Relaxed structures: I4/mmm K2HgO2(001) on I-42d CuInS2(110)

6 cells of K2HgO2(001) on 2 of CuInS2(110), with [010] along [1-10]; the film is strained by +0.8% and −4.0% in the plane and +0.8% along its normal. The learned potential PET-MAD placed the film on the substrate, for up to three pairs of terminations. DFT then relaxed up to 6 Å on each side of the interface, with the rest of the substrate held and the rest of the film rigid, and the same atoms of each slab alone.

The interface (24 Cu, 18 Hg, 24 In, 36 K, 36 O and 48 S atoms), relaxed in r2SCAN+rVV10:
186
Lattice="4.4591 6.3681 0 -9.0945 6.3681 0 0 0 57.6" pbc="T T F"
S 1.046 3.769 7.151
S -1.272 10.137 7.151
S -1.075 0.843 7.275
S -3.393 7.211 7.275
In -5.427 5.997 7.883
In 1.35 5.997 7.883
Cu -0.854 2.984 7.951
Cu -3.172 9.352 7.951
Cu -4.719 3.312 9.133
Cu 2.058 3.312 9.133
S -2.435 3.916 9.22
S -4.753 10.284 9.22
In -9.027 6.399 9.3
In -2.251 6.399 9.3
S -6.765 7.344 9.44
S 0.012 7.344 9.44
S -5.639 4.064 11.125
S 1.138 4.064 11.125
In -1.183 3.179 11.235
Cu -5.688 6.367 11.235
Cu 1.089 6.367 11.235
In -3.501 9.547 11.235
S -3.504 7.072 11.36
S 3.273 7.072 11.36
S -6.908 7.072 13.071
S -0.131 7.072 13.071
Cu 0 0 13.184
In -4.547 3.184 13.184
In 2.229 3.184 13.184
Cu -2.318 6.368 13.184
S -2.231 4.072 13.297
S -4.549 10.441 13.297
S -1.072 0.888 15.015
S -3.39 7.256 15.015
Cu -1.159 3.184 15.128
In -5.706 6.368 15.128
In 1.071 6.368 15.128
Cu -3.477 9.552 15.128
S 1.028 3.888 15.241
S -1.29 10.256 15.241
S -2.36 3.888 16.958
S -4.678 10.256 16.958
In 0 0 17.071
Cu -4.547 3.184 17.071
Cu 2.23 3.184 17.071
In -2.318 6.368 17.071
S -6.778 7.256 17.184
S -0.001 7.257 17.184
S -5.619 4.072 18.902
S 1.157 4.073 18.902
In -1.159 3.184 19.015
Cu -5.706 6.368 19.015
Cu 1.071 6.368 19.015
In -3.477 9.552 19.015
S -3.519 7.072 19.128
S 3.257 7.072 19.128
S -6.908 7.072 20.845
S -0.131 7.072 20.845
Cu 0 0 20.958
In -4.547 3.184 20.958
In 2.23 3.184 20.958
Cu -2.318 6.368 20.958
S -2.231 4.072 21.071
S -4.549 10.441 21.071
S -1.072 0.888 22.789
S -3.39 7.256 22.789
Cu -1.159 3.184 22.902
In -5.706 6.368 22.902
In 1.071 6.368 22.902
Cu -3.477 9.552 22.902
S 1.028 3.888 23.015
S -1.29 10.256 23.015
S -2.415 3.884 24.684
S -4.65 10.233 24.743
In -2.346 6.35 24.849
In -4.64 12.713 24.821
S -0.06 7.305 24.909
Cu -6.848 9.53 24.874
Cu -4.616 3.247 24.957
S -6.777 7.221 24.979
S 1.03 4.152 26.559
In -1.255 3.157 26.749
In -3.277 9.596 26.743
Cu 0.91 6.452 26.782
S 3.14 7.053 26.81
S -5.465 4.072 26.941
Cu -5.787 6.367 26.938
S -3.592 7.127 26.874
In -6.62 9.176 27.972
Cu -4.404 12.508 28.097
Cu -1.995 6.298 28.152
S -0.009 6.987 28.748
S -4.617 10.374 28.713
S -2.183 4.138 28.771
S -6.97 6.976 28.805
In 0.081 9.378 29.132
O -4.821 3.414 31.114
K -5.153 6.164 31.288
K -3.105 9.083 31.297
K 0.911 1.626 31.594
K 3.203 4.936 31.556
K -1.887 3.881 31.725
K 0.136 6.776 31.712
O 0.655 4.261 32.134
O -2.547 6.513 32.105
O 2.681 7.59 32.125
O -5.58 8.65 32.051
O -3.174 11.681 32.102
Hg -0.355 9.716 33.179
Hg -5.544 8.599 34.007
Hg 0.596 4.288 34.087
Hg -2.557 6.497 34.064
Hg 2.714 7.548 34.081
Hg -3.243 11.712 34.056
O -0.306 9.646 35.131
O 0.498 4.34 36.05
O -2.522 6.454 36.037
O 2.721 7.527 36.05
O -5.524 8.557 35.983
O -3.3 11.743 36.031
K 0.917 1.676 36.358
K -2.114 3.799 36.358
K 3.147 4.86 36.358
K -5.146 5.921 36.358
K 0.115 6.983 36.358
K -2.916 9.105 36.358
K 0.516 4.329 38.605
K -2.516 6.452 38.605
K 2.745 7.513 38.605
K -5.547 8.574 38.605
K -0.286 9.636 38.605
K -3.318 11.758 38.605
O 0.918 1.675 39.02
O -2.114 3.797 39.02
O 3.147 4.859 39.02
O -5.145 5.92 39.02
O 0.116 6.981 39.02
O -2.916 9.104 39.02
Hg 0.916 1.675 41.007
Hg -2.115 3.797 41.007
Hg 3.146 4.859 41.007
Hg -5.147 5.92 41.007
Hg 0.114 6.981 41.007
Hg -2.917 9.104 41.007
O 0.917 1.676 42.993
O -2.114 3.798 42.993
O 3.147 4.86 42.993
O -5.146 5.921 42.993
O 0.115 6.982 42.993
O -2.916 9.105 42.993
K 0.516 4.329 43.407
K -2.515 6.452 43.407
K 2.746 7.513 43.407
K -5.547 8.575 43.407
K -0.286 9.636 43.407
K -3.317 11.759 43.407
K 0.917 1.675 45.654
K -2.115 3.798 45.654
K 3.146 4.86 45.654
K -5.146 5.921 45.654
K 0.115 6.982 45.654
K -2.917 9.105 45.654
O 0.512 4.327 46.061
O -2.519 6.45 46.061
O 2.742 7.511 46.061
O -5.551 8.572 46.061
O -0.29 9.634 46.061
O -3.321 11.756 46.061
Hg 0.519 4.33 48.032
Hg -2.512 6.453 48.032
Hg 2.749 7.514 48.032
Hg -5.544 8.575 48.032
Hg -0.283 9.637 48.032
Hg -3.314 11.759 48.032
O 0.525 4.333 50.006
O -2.507 6.455 50.006
O 2.754 7.517 50.006
O -5.538 8.578 50.006
O -0.277 9.639 50.006
O -3.309 11.762 50.006
K 0.924 1.68 50.459
K -2.107 3.802 50.459
K 3.154 4.864 50.459
K -5.139 5.925 50.459
K 0.122 6.986 50.459
K -2.909 9.109 50.459

The strained slab of I4/mmm K2HgO2(001) alone (18 Hg, 36 K and 36 O atoms), relaxed in r2SCAN+rVV10:
90
Lattice="4.4591 6.3681 0 -9.0945 6.3681 0 0 0 32" pbc="T T F"
K 0.926 1.676 6.571
K -2.105 3.798 6.571
K 3.156 4.86 6.571
K -5.136 5.922 6.571
K 0.125 6.983 6.572
K -2.907 9.105 6.572
O 0.527 4.33 6.995
O -2.504 6.452 6.995
O 2.757 7.514 6.995
O -5.536 8.575 6.995
O -0.275 9.637 6.995
O -3.306 11.759 6.995
Hg 0.519 4.325 8.966
Hg -2.513 6.448 8.966
Hg 2.748 7.509 8.966
Hg -5.544 8.571 8.966
Hg -0.283 9.633 8.966
Hg -3.315 11.755 8.965
O 0.51 4.321 10.934
O -2.521 6.444 10.934
O 2.74 7.505 10.934
O -5.553 8.566 10.934
O -0.292 9.628 10.934
O -3.323 11.75 10.934
K 0.912 1.668 11.353
K -2.12 3.791 11.353
K 3.141 4.852 11.353
K -5.151 5.913 11.353
K 0.11 6.975 11.353
K -2.922 9.098 11.353
K 0.51 4.321 13.6
K -2.521 6.444 13.6
K 2.74 7.505 13.6
K -5.553 8.566 13.6
K -0.292 9.628 13.6
K -3.323 11.751 13.6
O 0.912 1.667 14.015
O -2.119 3.79 14.015
O 3.142 4.851 14.015
O -5.151 5.912 14.015
O 0.11 6.974 14.015
O -2.921 9.096 14.015
Hg 0.911 1.667 16.001
Hg -2.121 3.789 16.001
Hg 3.14 4.851 16.001
Hg -5.152 5.912 16.001
Hg 0.109 6.974 16.001
Hg -2.923 9.096 16.001
O 0.912 1.668 17.988
O -2.12 3.791 17.988
O 3.141 4.852 17.988
O -5.151 5.913 17.988
O 0.11 6.975 17.988
O -2.922 9.097 17.988
K 0.511 4.321 18.402
K -2.521 6.444 18.402
K 2.74 7.506 18.402
K -5.552 8.567 18.402
K -0.291 9.628 18.402
K -3.323 11.751 18.402
K 0.911 1.668 20.649
K -2.12 3.79 20.649
K 3.141 4.852 20.649
K -5.152 5.913 20.649
K 0.109 6.974 20.649
K -2.922 9.097 20.649
O 0.507 4.319 21.056
O -2.525 6.442 21.056
O 2.736 7.503 21.056
O -5.556 8.565 21.056
O -0.295 9.626 21.056
O -3.327 11.749 21.056
Hg 0.514 4.322 23.027
Hg -2.518 6.445 23.027
Hg 2.743 7.506 23.027
Hg -5.549 8.568 23.027
Hg -0.288 9.629 23.027
Hg -3.32 11.752 23.027
O 0.519 4.325 25.001
O -2.512 6.447 25.001
O 2.749 7.509 25.001
O -5.544 8.57 25.001
O -0.283 9.632 25.001
O -3.314 11.754 25.001
K 0.919 1.672 25.454
K -2.113 3.795 25.454
K 3.148 4.856 25.454
K -5.144 5.917 25.454
K 0.117 6.979 25.454
K -2.915 9.101 25.454
